Relaxed structures from a DFT study of a Si dangling bond (backed by three O) near the interface of SiO2 on Si(001) (model 2)

They can include metastable forms and reference structures, such as a clean host or a free molecule. Learned potentials proposed many of the starting structures, and made any amorphous part.

A reaction's end (ClH7O84Si167), relaxed in r2SCAN:
259
Lattice="12.1738 0 0 0 12.1738 0 0.0833 -0.0539 29.9199" pbc="T T T"
H 12.121 8.183 0.056
Si 9.06 6.951 0.199
Si 7.024 10.75 0.555
Si 4.102 5.25 0.661
O 7.845 7.935 0.66
Si 0.927 0.408 0.82
O 8.6 5.575 0.919
O 3.86 6.802 1.05
H 3.511 1.234 1.135
Si 10.052 3.008 1.088
Si 11.158 7.755 1.086
O 2.039 11.423 1.139
Si 4.896 1.764 1.228
Si 0.016 4.092 1.217
Si 10.905 11.644 1.266
Si 7.311 8.838 1.943
O 2.984 9.101 1.881
Si 6.139 0.059 2.218
Si 8.729 4.594 2.226
Si 1.128 2.335 2.298
Si 4.731 3.766 2.37
Si 3.536 7.65 2.409
Si 9.915 1.153 2.483
Si 12.05 6.067 2.458
Si 10.989 9.651 2.465
Si 2.508 10.564 2.451
Si 6.735 4.274 3.532
Si 5.582 7.997 3.504
Si 7.924 0.663 3.637
Si 9.028 9.185 3.62
Si 4.347 11.496 3.615
Si 2.952 3.008 3.679
Si 1.792 6.675 3.698
Si 10.269 5.458 3.816
Si 0.633 10.221 3.825
Si 11.642 1.813 3.875
Si 6.127 6.125 4.895
Si 3.674 1.165 4.974
Si 7.306 2.48 4.989
Si 2.388 4.84 5.05
Si 9.636 7.348 5.043
Si 4.935 9.712 5.013
Si 8.488 10.992 5.016
Si 0.046 12.105 5.126
Si 10.969 3.657 5.156
Si 1.22 8.428 5.165
Si 5.485 1.829 6.348
Si 4.289 5.478 6.306
Si 1.892 0.562 6.415
Si 9.11 3.033 6.424
Si 7.854 6.701 6.403
Si 11.5 7.885 6.43
Si 3.101 9.091 6.401
Si 6.702 10.357 6.402
Si 10.333 11.537 6.401
Si 0.614 4.27 6.484
Si 6.095 0.01 7.735
Si 4.881 3.658 7.714
Si 3.679 7.27 7.744
Si 9.738 1.192 7.759
Si 1.25 2.397 7.768
Si 8.5 4.872 7.763
Si 12.142 6.088 7.816
Si 7.279 8.529 7.766
Si 10.937 9.726 7.778
Si 2.483 10.918 7.771
Si 7.921 0.581 9.108
Si 11.585 1.775 9.115
Si 3.068 3.035 9.113
Si 6.688 4.246 9.123
Si 1.833 6.712 9.119
Si 5.465 7.915 9.13
Si 9.109 9.117 9.122
Si 0.622 10.33 9.111
Si 4.293 11.57 9.117
Si 10.319 5.458 9.153
Si 3.67 1.201 10.49
Si 7.29 2.386 10.463
Si 10.946 3.596 10.461
Si 2.444 4.871 10.454
Si 6.102 6.097 10.473
Si 9.727 7.314 10.488
Si 1.228 8.534 10.503
Si 4.873 9.756 10.488
Si 8.529 10.943 10.488
Si 12.197 12.131 10.508
Si 9.12 2.955 11.81
Si 0.604 4.245 11.785
Si 4.277 5.479 11.812
Si 7.913 6.728 11.85
Si 11.547 7.937 11.849
Si 6.699 10.365 11.841
Si 1.863 0.562 11.871
Si 5.488 1.787 11.865
Si 3.047 9.184 11.862
Si 10.366 11.499 11.868
Si 1.253 2.436 13.136
Si 8.502 4.819 13.086
Si 12.128 6.068 13.123
Si 3.695 7.333 13.134
Si 9.715 1.13 13.208
Si 4.907 3.653 13.171
Si 7.356 8.598 13.219
Si 10.983 9.718 13.32
Si 2.435 10.941 13.347
Si 6.039 12.123 13.263
Si 11.603 1.788 14.446
Si 1.81 6.734 14.368
Si 3.087 3.032 14.496
Si 6.744 4.261 14.524
Si 10.275 5.423 14.454
Si 5.522 7.955 14.508
Si 7.876 0.512 14.599
Si 9.14 9.164 14.704
Si 4.274 11.494 14.749
Si 0.603 10.342 14.763
Si 2.549 4.978 15.681
Si 7.404 2.44 15.85
Si 10.976 3.598 15.765
Si 6.358 6.196 15.81
Si 9.407 7.106 15.861
Si 12.153 0.139 16.016
Si 3.673 1.276 15.958
Si 1.169 8.341 15.962
Si 4.868 9.561 16.117
Si 8.494 10.982 16.164
O 7.874 6.645 16.429
Si 0.615 4.479 16.936
Si 4.228 6.024 17.024
Si 11.494 7.28 17.108
Si 5.572 1.976 17.196
Si 9.358 2.607 17.178
Si 10.107 0.282 17.254
Si 1.801 0.9 17.339
Si 3.218 8.216 17.29
Si 6.759 9.938 17.549
O 12.127 5.847 17.591
O 5.315 3.316 18.084
O 6.035 0.83 18.244
H 2.167 11.947 18.234
Si 1.458 2.99 18.493
O 11.35 8.097 18.494
O 9.147 3.385 18.635
Si 4.266 4.391 18.691
O 3.012 8.523 18.897
O 2.885 3.597 19.026
Si 6.029 11.593 19.02
O 9.915 10.178 19.156
O 8.873 7.855 19.437
Si 7.31 8.373 19.361
Si 10.501 11.665 19.413
O 6.307 7.083 19.507
Si 10.278 8.663 19.538
O 4.538 11.376 19.631
O 0.461 2.911 19.77
O 12.07 11.689 19.875
O 4.866 4.931 20.09
Si 8.907 3.205 20.231
O 7.072 11.684 20.264
O 7.901 1.967 20.467
Si 2.966 8.325 20.507
H 7.057 9.199 20.561
O 9.655 0.059 20.68
Si 5.401 6.346 20.653
O 2.338 0.035 20.819
O 11.073 8.724 20.931
Si 8.122 0.467 21.023
O 10.311 2.882 20.959
O 8.235 4.483 20.972
O 4.117 7.282 20.992
O 1.487 7.871 20.969
Si 3.662 11.275 20.982
Si 11.899 2.756 21.19
O 3.245 9.74 21.219
Si 0.76 12.113 21.193
Si 12.227 7.918 21.721
O 0.178 1.325 21.783
O 11.695 6.396 21.796
O 6.296 5.95 21.95
O 4.564 11.719 22.242
O 0.141 3.875 22.259
Si 7.312 4.728 22.296
O 0.657 10.998 22.332
H 7.925 0.369 22.472
O 6.532 3.353 22.687
Si 11.991 5.297 22.93
Cl 8.768 8.013 22.999
O 0.139 8.633 23.183
H 8.409 9.143 23.503
O 8.195 5.08 23.61
Si 12.223 10.202 23.58
O 1.117 5.803 23.725
Si 4.582 0.01 23.784
O 4.922 1.579 23.787
O 10.708 10.744 23.816
O 10.776 5.273 23.974
Si 6.093 2.636 24.074
O 3.128 11.886 24.427
Si 9.417 4.745 24.62
O 5.711 11.43 24.65
O 7.328 1.863 24.803
O 9.593 3.139 24.78
O 8.194 10.607 24.761
O 0.951 10.476 24.905
O 3.223 5.209 24.992
O 5.58 6.376 24.955
O 6.272 8.909 24.981
Si 9.72 11.082 25.05
O 5.501 3.767 25.053
Si 1.64 5.404 25.184
O 9.628 0.513 25.271
Si 6.705 10.409 25.378
Si 8.813 1.904 25.459
Si 4.731 5.103 25.482
Si 2.378 10.96 25.511
O 0.961 3.979 25.605
Si 6.033 7.607 25.892
O 3.311 9.695 25.901
O 9.201 5.447 26.067
O 1.29 6.619 26.204
O 10.275 10.154 26.244
O 2.909 2.453 26.537
O 7.384 7.255 26.703
O 0.449 1.55 26.81
Si 1.373 2.907 26.757
O 2.149 11.746 26.902
O 8.704 2.213 27.038
O 4.858 7.898 26.966
O 6.685 10.56 27.004
O 4.712 5.145 27.101
H 3.619 2.647 27.159
Si 8.275 6.027 27.26
Si 3.729 8.989 27.308
O 12.016 8.497 27.502
Si 1.09 7.426 27.596
Si 11.12 9.864 27.583
Si 0.893 0.228 27.672
O 7.292 4.824 27.746
O 11.991 11.209 27.841
O 2.421 8.293 27.952
O 5.437 2.914 28.076
O 1.146 3.684 28.141
Si 5.761 4.51 28.139
O 5.489 0.296 28.279
O 4.418 10.054 28.331
Si 5.829 10.873 28.38
O 9.271 0.145 28.505
O 9.144 6.594 28.511
Si 8.852 1.711 28.551
O 0.909 6.27 28.735
O 10.003 9.779 28.779
Si 5.85 1.678 29.054
O 1.255 0.743 29.168
O 7.443 1.807 29.332
Si 1.304 4.778 29.297
O 9.863 2.645 29.397
O 5.48 5.128 29.598
Si 9.387 11.09 29.596
O 2.874 4.718 29.753

A reaction's end (ClH7O84Si167), relaxed in r2SCAN:
259
Lattice="12.1738 0 0 0 12.1738 0 0.0833 -0.0539 29.9199" pbc="T T T"
H 12.135 8.185 0.071
Si 9.068 6.943 0.203
Si 7.022 10.745 0.573
Si 4.113 5.243 0.669
O 7.855 7.928 0.666
Si 0.942 0.418 0.832
O 8.612 5.568 0.928
H 3.534 1.232 1.131
Si 10.07 3.008 1.138
O 3.873 6.798 1.051
Si 11.165 7.753 1.092
O 2.048 11.424 1.143
Si 4.919 1.764 1.226
Si 0.031 4.091 1.241
Si 10.912 11.652 1.268
Si 7.323 8.833 1.948
O 2.994 9.101 1.88
Si 6.15 0.06 2.228
Si 8.737 4.599 2.243
Si 1.142 2.333 2.318
Si 4.743 3.761 2.375
Si 3.547 7.649 2.406
Si 9.928 1.145 2.511
Si 12.06 6.071 2.466
Si 10.996 9.656 2.463
Si 2.518 10.563 2.452
Si 6.742 4.276 3.538
Si 5.591 7.997 3.504
Si 7.932 0.662 3.649
Si 9.038 9.187 3.622
Si 4.354 11.498 3.617
Si 2.966 3.007 3.687
Si 1.803 6.678 3.699
Si 10.279 5.465 3.825
Si 0.641 10.221 3.824
Si 11.657 1.811 3.893
Si 6.131 6.128 4.895
Si 3.683 1.164 4.978
Si 7.313 2.482 4.993
Si 2.396 4.842 5.049
Si 9.645 7.353 5.046
Si 4.943 9.713 5.011
Si 8.495 10.99 5.018
Si 0.057 12.1 5.133
Si 10.975 3.66 5.161
Si 1.228 8.43 5.163
Si 5.492 1.831 6.348
Si 4.295 5.481 6.305
Si 1.901 0.562 6.418
Si 9.115 3.037 6.425
Si 7.859 6.705 6.399
Si 11.508 7.889 6.427
Si 3.109 9.095 6.396
Si 6.708 10.358 6.4
Si 10.34 11.537 6.4
Si 0.622 4.274 6.482
Si 6.103 0.012 7.731
Si 4.885 3.661 7.71
Si 3.685 7.275 7.737
Si 9.744 1.193 7.754
Si 1.254 2.399 7.763
Si 8.501 4.877 7.758
Si 12.146 6.092 7.811
Si 7.283 8.53 7.761
Si 10.942 9.727 7.774
Si 2.492 10.919 7.768
Si 7.928 0.583 9.102
Si 11.588 1.78 9.108
Si 3.071 3.038 9.104
Si 6.69 4.252 9.117
Si 10.32 5.465 9.143
Si 1.838 6.718 9.108
Si 5.47 7.919 9.122
Si 9.112 9.118 9.114
Si 0.626 10.334 9.101
Si 4.301 11.571 9.111
Si 10.943 3.604 10.448
Si 2.446 4.877 10.437
Si 3.675 1.203 10.477
Si 7.295 2.39 10.452
Si 6.101 6.103 10.464
Si 9.728 7.317 10.48
Si 1.23 8.537 10.49
Si 4.879 9.758 10.48
Si 8.532 10.944 10.477
Si 12.199 12.134 10.494
Si 5.492 1.792 11.85
Si 9.121 2.963 11.8
Si 0.602 4.262 11.761
Si 4.274 5.483 11.799
Si 7.912 6.731 11.839
Si 11.55 7.942 11.835
Si 3.049 9.187 11.845
Si 6.704 10.368 11.832
Si 1.865 0.565 11.851
Si 10.368 11.501 11.853
Si 1.254 2.451 13.093
Si 8.5 4.827 13.079
Si 12.127 6.077 13.111
Si 3.68 7.334 13.119
Si 9.716 1.133 13.187
Si 4.914 3.66 13.151
Si 7.353 8.599 13.207
Si 6.042 12.129 13.247
Si 10.984 9.72 13.304
Si 2.434 10.942 13.324
Si 11.615 1.796 14.402
Si 10.275 5.436 14.441
Si 1.796 6.75 14.37
Si 3.078 3.05 14.451
Si 6.744 4.265 14.517
Si 5.51 7.948 14.481
Si 7.879 0.52 14.582
Si 9.143 9.161 14.687
Si 0.607 10.339 14.742
Si 4.267 11.502 14.721
Si 10.985 3.597 15.722
Si 2.555 4.985 15.657
Si 7.41 2.443 15.844
Si 6.35 6.202 15.799
Si 3.655 1.298 15.902
Si 9.402 7.111 15.86
Si 12.177 0.149 15.963
Si 1.145 8.351 15.979
Si 4.838 9.554 16.074
Si 8.496 10.981 16.133
O 7.866 6.654 16.418
Si 0.625 4.465 16.895
Si 4.22 6.037 17.013
Si 5.538 1.998 17.141
Si 11.476 7.263 17.136
Si 10.135 0.287 17.181
Si 9.38 2.629 17.154
Si 1.811 0.904 17.314
Si 3.201 8.221 17.287
Si 6.729 9.921 17.478
O 12.134 5.825 17.553
O 5.304 3.339 18.032
O 5.901 0.822 18.187
H 2.207 11.947 18.194
Si 1.454 2.992 18.468
O 9.211 3.451 18.597
O 11.313 7.966 18.583
Si 4.258 4.398 18.67
O 3.002 8.527 18.897
Si 5.998 11.572 18.918
O 2.877 3.606 19.005
O 10.023 10.166 19.088
Si 10.615 11.655 19.296
Si 7.237 8.414 19.353
O 6.257 7.109 19.507
O 8.803 7.925 19.473
Si 10.251 8.652 19.562
O 0.445 2.937 19.737
O 4.595 11.313 19.685
O 12.164 11.679 19.815
O 7.209 11.673 19.999
O 4.873 4.919 20.071
Si 8.929 3.253 20.186
O 7.914 1.997 20.318
O 9.749 0.136 20.503
Si 2.933 8.316 20.506
H 6.949 9.244 20.545
Si 5.37 6.34 20.649
H 4.327 2.024 20.728
Si 8.201 0.483 20.763
O 2.391 0.02 20.854
H 5.04 2.113 20.913
O 10.308 2.904 20.949
O 1.429 7.912 20.944
O 8.225 4.492 20.958
O 4.057 7.238 20.987
O 10.969 8.705 20.998
Si 3.704 11.238 21.027
Si 11.899 2.763 21.165
O 3.243 9.712 21.24
Si 0.799 12.108 21.171
O 0.195 1.324 21.728
Si 12.187 7.929 21.736
O 11.69 6.396 21.81
O 6.285 5.954 21.939
O 0.144 3.872 22.246
Si 7.336 4.763 22.307
O 0.631 10.996 22.305
O 4.604 11.642 22.298
Cl 7.883 0.226 22.719
O 6.63 3.371 22.777
Si 12.002 5.289 22.933
O 0.116 8.647 23.195
O 8.246 5.225 23.57
Si 12.216 10.225 23.582
O 1.128 5.794 23.725
Si 4.633 -0.017 23.826
O 4.985 1.55 23.785
O 10.707 10.767 23.83
O 10.807 5.267 24.001
Si 6.108 2.641 24.136
O 3.166 11.898 24.458
Si 9.416 4.771 24.604
O 9.531 3.156 24.712
O 5.731 11.41 24.736
O 0.972 10.503 24.886
O 8.23 10.555 24.917
O 7.279 1.929 25.014
O 5.417 3.768 25.046
O 5.567 6.367 24.973
O 6.28 8.879 24.988
O 3.189 5.249 25.051
Si 9.734 11.092 25.087
Si 1.604 5.41 25.206
O 9.62 0.529 25.305
Si 6.726 10.363 25.436
Si 8.828 1.933 25.5
Si 4.7 5.112 25.51
Si 2.391 10.971 25.522
O 0.934 3.975 25.616
Si 6.024 7.595 25.913
O 3.3 9.693 25.927
O 9.196 5.444 26.064
O 1.22 6.619 26.218
O 10.378 10.194 26.261
O 2.897 2.47 26.522
O 7.373 7.231 26.725
O 0.441 1.547 26.836
Si 1.361 2.907 26.766
O 2.151 11.757 26.912
O 4.855 7.901 26.988
O 8.862 2.288 27.072
O 4.715 5.151 27.128
O 6.66 10.48 27.066
H 3.605 2.617 27.159
Si 8.273 6.008 27.269
Si 3.72 8.985 27.332
Si 1.077 7.416 27.622
O 12.017 8.498 27.553
Si 11.147 9.877 27.627
Si 0.908 0.235 27.704
O 7.298 4.796 27.751
O 12.029 11.205 27.935
O 2.42 8.266 27.964
O 5.424 2.9 28.073
Si 5.764 4.493 28.149
O 1.15 3.683 28.152
O 5.501 0.278 28.295
O 4.387 10.046 28.374
Si 5.809 10.848 28.418
O 9.275 0.154 28.512
O 9.147 6.575 28.517
Si 8.896 1.73 28.568
O 0.909 6.259 28.761
O 9.996 9.787 28.791
Si 5.866 1.67 29.047
O 1.289 0.774 29.188
O 7.459 1.833 29.296
Si 1.312 4.768 29.315
O 9.894 2.634 29.454
O 5.496 5.107 29.612
Si 9.382 11.099 29.605
O 2.883 4.709 29.765

A reaction's end (ClH7O84Si167), relaxed in r2SCAN:
259
Lattice="12.1738 0 0 0 12.1738 0 0.0833 -0.0539 29.9199" pbc="T T T"
H 12.117 8.184 0.058
Si 9.058 6.952 0.203
Si 7.013 10.749 0.553
Si 4.1 5.252 0.665
O 7.843 7.936 0.663
Si 0.926 0.409 0.823
O 8.596 5.576 0.924
H 3.515 1.237 1.132
Si 10.048 3.006 1.088
O 3.862 6.804 1.054
Si 11.155 7.755 1.088
O 2.037 11.423 1.143
Si 4.901 1.766 1.229
Si 0.012 4.091 1.218
Si 10.9 11.643 1.263
Si 7.308 8.841 1.944
O 2.982 9.102 1.885
Si 6.138 0.058 2.22
Si 8.726 4.592 2.228
Si 1.125 2.335 2.301
Si 4.729 3.767 2.373
Si 3.535 7.65 2.412
Si 9.912 1.151 2.483
Si 12.047 6.066 2.459
Si 10.986 9.652 2.466
Si 2.506 10.565 2.455
Si 6.733 4.275 3.535
Si 5.581 7.999 3.508
Si 7.922 0.662 3.639
Si 9.025 9.186 3.622
Si 4.345 11.497 3.618
Si 2.95 3.008 3.681
Si 1.789 6.674 3.7
Si 10.267 5.458 3.818
Si 0.629 10.221 3.828
Si 11.639 1.812 3.876
Si 6.124 6.126 4.898
Si 3.671 1.165 4.976
Si 7.303 2.48 4.991
Si 9.633 7.348 5.044
Si 4.933 9.713 5.016
Si 8.486 10.992 5.018
Si 2.385 4.84 5.052
Si 0.043 12.105 5.129
Si 10.966 3.656 5.158
Si 1.217 8.428 5.166
Si 4.286 5.478 6.309
Si 1.889 0.562 6.418
Si 5.482 1.829 6.35
Si 9.107 3.034 6.426
Si 7.852 6.702 6.405
Si 11.497 7.885 6.432
Si 3.098 9.091 6.403
Si 6.699 10.358 6.405
Si 10.33 11.538 6.403
Si 0.612 4.27 6.486
Si 6.093 0.011 7.738
Si 4.878 3.658 7.717
Si 3.676 7.27 7.746
Si 9.735 1.192 7.761
Si 1.246 2.398 7.771
Si 8.497 4.872 7.766
Si 12.138 6.088 7.818
Si 7.276 8.529 7.768
Si 10.934 9.726 7.78
Si 2.48 10.918 7.773
Si 7.918 0.581 9.111
Si 11.582 1.776 9.118
Si 3.065 3.035 9.115
Si 6.685 4.247 9.125
Si 1.83 6.712 9.121
Si 5.462 7.915 9.132
Si 9.106 9.117 9.125
Si 0.618 10.33 9.113
Si 4.29 11.569 9.12
Si 10.316 5.459 9.155
Si 3.667 1.201 10.492
Si 7.288 2.387 10.466
Si 10.943 3.596 10.464
Si 2.44 4.871 10.456
Si 6.098 6.097 10.476
Si 9.725 7.315 10.491
Si 1.224 8.534 10.505
Si 4.869 9.755 10.491
Si 8.525 10.943 10.49
Si 12.194 12.131 10.51
Si 9.117 2.956 11.813
Si 0.601 4.246 11.788
Si 4.273 5.479 11.814
Si 6.696 10.365 11.843
Si 1.859 0.562 11.874
Si 5.484 1.788 11.867
Si 7.91 6.728 11.852
Si 11.544 7.937 11.853
Si 3.043 9.184 11.865
Si 10.363 11.5 11.87
Si 1.249 2.437 13.139
Si 8.5 4.821 13.09
Si 12.125 6.068 13.127
Si 3.691 7.332 13.137
Si 9.712 1.131 13.21
Si 4.903 3.654 13.174
Si 7.353 8.598 13.22
Si 10.98 9.718 13.324
Si 2.431 10.942 13.349
Si 6.035 12.123 13.264
Si 11.6 1.788 14.449
Si 1.806 6.734 14.373
Si 3.083 3.032 14.499
Si 6.741 4.263 14.526
Si 10.272 5.424 14.46
Si 5.519 7.954 14.508
Si 7.872 0.513 14.599
Si 9.137 9.164 14.707
Si 4.269 11.496 14.75
Si 0.599 10.343 14.766
Si 2.545 4.977 15.686
Si 7.4 2.44 15.85
Si 10.973 3.597 15.77
Si 6.355 6.198 15.813
Si 9.404 7.107 15.868
Si 12.148 0.14 16.021
Si 3.668 1.277 15.961
Si 1.166 8.343 15.967
Si 4.864 9.564 16.113
Si 8.488 10.983 16.163
O 7.871 6.647 16.433
Si 0.613 4.476 16.942
Si 4.225 6.026 17.027
Si 11.494 7.28 17.115
Si 5.568 1.978 17.197
Si 9.352 2.607 17.179
Si 10.1 0.281 17.256
Si 1.796 0.901 17.344
Si 3.217 8.219 17.29
Si 6.75 9.943 17.546
O 12.126 5.845 17.595
O 5.316 3.32 18.083
O 6.03 0.833 18.247
H 2.164 11.946 18.237
Si 1.458 2.99 18.503
O 11.357 8.09 18.509
O 9.139 3.386 18.635
Si 4.266 4.392 18.694
O 3.017 8.535 18.896
O 2.887 3.597 19.029
Si 6.022 11.595 19.021
O 9.913 10.17 19.161
O 8.864 7.848 19.416
Si 7.303 8.375 19.352
Si 10.491 11.661 19.414
O 6.293 7.092 19.503
Si 10.268 8.652 19.536
O 4.53 11.38 19.632
O 0.469 2.916 19.786
O 12.062 11.686 19.873
O 4.869 4.93 20.093
Si 8.903 3.203 20.231
O 7.064 11.683 20.265
O 7.897 1.964 20.468
Si 2.965 8.332 20.505
H 7.066 9.202 20.554
O 9.646 0.047 20.685
Si 5.395 6.35 20.652
O 2.328 0.028 20.823
O 11.037 8.703 20.949
Si 8.114 0.464 21.026
O 10.309 2.874 20.953
O 8.235 4.482 20.974
O 4.104 7.277 20.991
O 1.476 7.894 20.953
Si 3.66 11.278 20.986
Si 11.893 2.751 21.198
O 3.251 9.741 21.226
Si 0.75 12.107 21.192
Si 12.222 7.908 21.715
O 0.167 1.315 21.786
O 11.72 6.378 21.784
O 6.3 5.963 21.947
O 4.559 11.733 22.242
O 0.125 3.859 22.282
Si 7.317 4.74 22.298
O 0.636 10.987 22.326
H 7.916 0.368 22.475
O 6.547 3.364 22.705
Si 11.994 5.293 22.937
H 9.378 9.12 22.905
Cl 8.719 8.022 23.003
O 0.126 8.621 23.18
O 8.198 5.13 23.605
Si 12.212 10.191 23.577
O 1.126 5.794 23.725
Si 4.576 0.013 23.789
O 4.929 1.581 23.794
O 10.671 10.69 23.794
O 10.781 5.297 23.984
Si 6.103 2.635 24.085
O 3.115 11.89 24.42
Si 9.414 4.77 24.616
O 5.689 11.421 24.659
O 7.339 1.854 24.804
O 9.581 3.161 24.756
O 8.182 10.666 24.807
O 0.932 10.485 24.9
O 3.226 5.197 25
O 5.579 6.376 24.959
O 6.267 8.908 24.991
Si 9.711 11.093 25.049
O 5.512 3.765 25.066
O 9.68 0.535 25.229
Si 1.643 5.398 25.188
Si 8.834 1.907 25.441
Si 6.701 10.409 25.381
Si 4.735 5.101 25.489
Si 2.367 10.964 25.506
O 0.958 3.975 25.608
Si 6.023 7.611 25.9
O 3.288 9.692 25.899
O 9.193 5.459 26.068
O 1.289 6.615 26.204
O 10.299 10.18 26.24
O 2.904 2.448 26.538
O 7.366 7.251 26.723
O 0.441 1.55 26.82
Si 1.37 2.904 26.762
O 2.141 11.751 26.896
O 8.738 2.209 27.023
O 4.839 7.898 26.966
O 6.66 10.553 27.012
O 4.716 5.149 27.107
H 3.615 2.637 27.161
Si 8.267 6.027 27.267
Si 3.712 8.991 27.307
O 12.006 8.493 27.497
Si 1.081 7.422 27.595
Si 11.121 9.866 27.585
Si 0.891 0.228 27.68
O 7.295 4.814 27.753
O 11.999 11.202 27.866
O 2.407 8.292 27.955
O 5.427 2.914 28.078
O 1.148 3.683 28.144
Si 5.761 4.508 28.145
O 5.469 0.295 28.286
O 4.395 10.056 28.334
Si 5.808 10.871 28.382
O 9.273 0.141 28.498
Si 8.859 1.708 28.538
O 9.141 6.593 28.516
O 0.898 6.267 28.734
O 9.995 9.777 28.773
Si 5.847 1.676 29.051
O 1.261 0.747 29.173
O 7.443 1.805 29.306
Si 1.301 4.778 29.299
O 9.862 2.641 29.397
O 5.48 5.125 29.603
Si 9.38 11.087 29.591
O 2.871 4.724 29.757
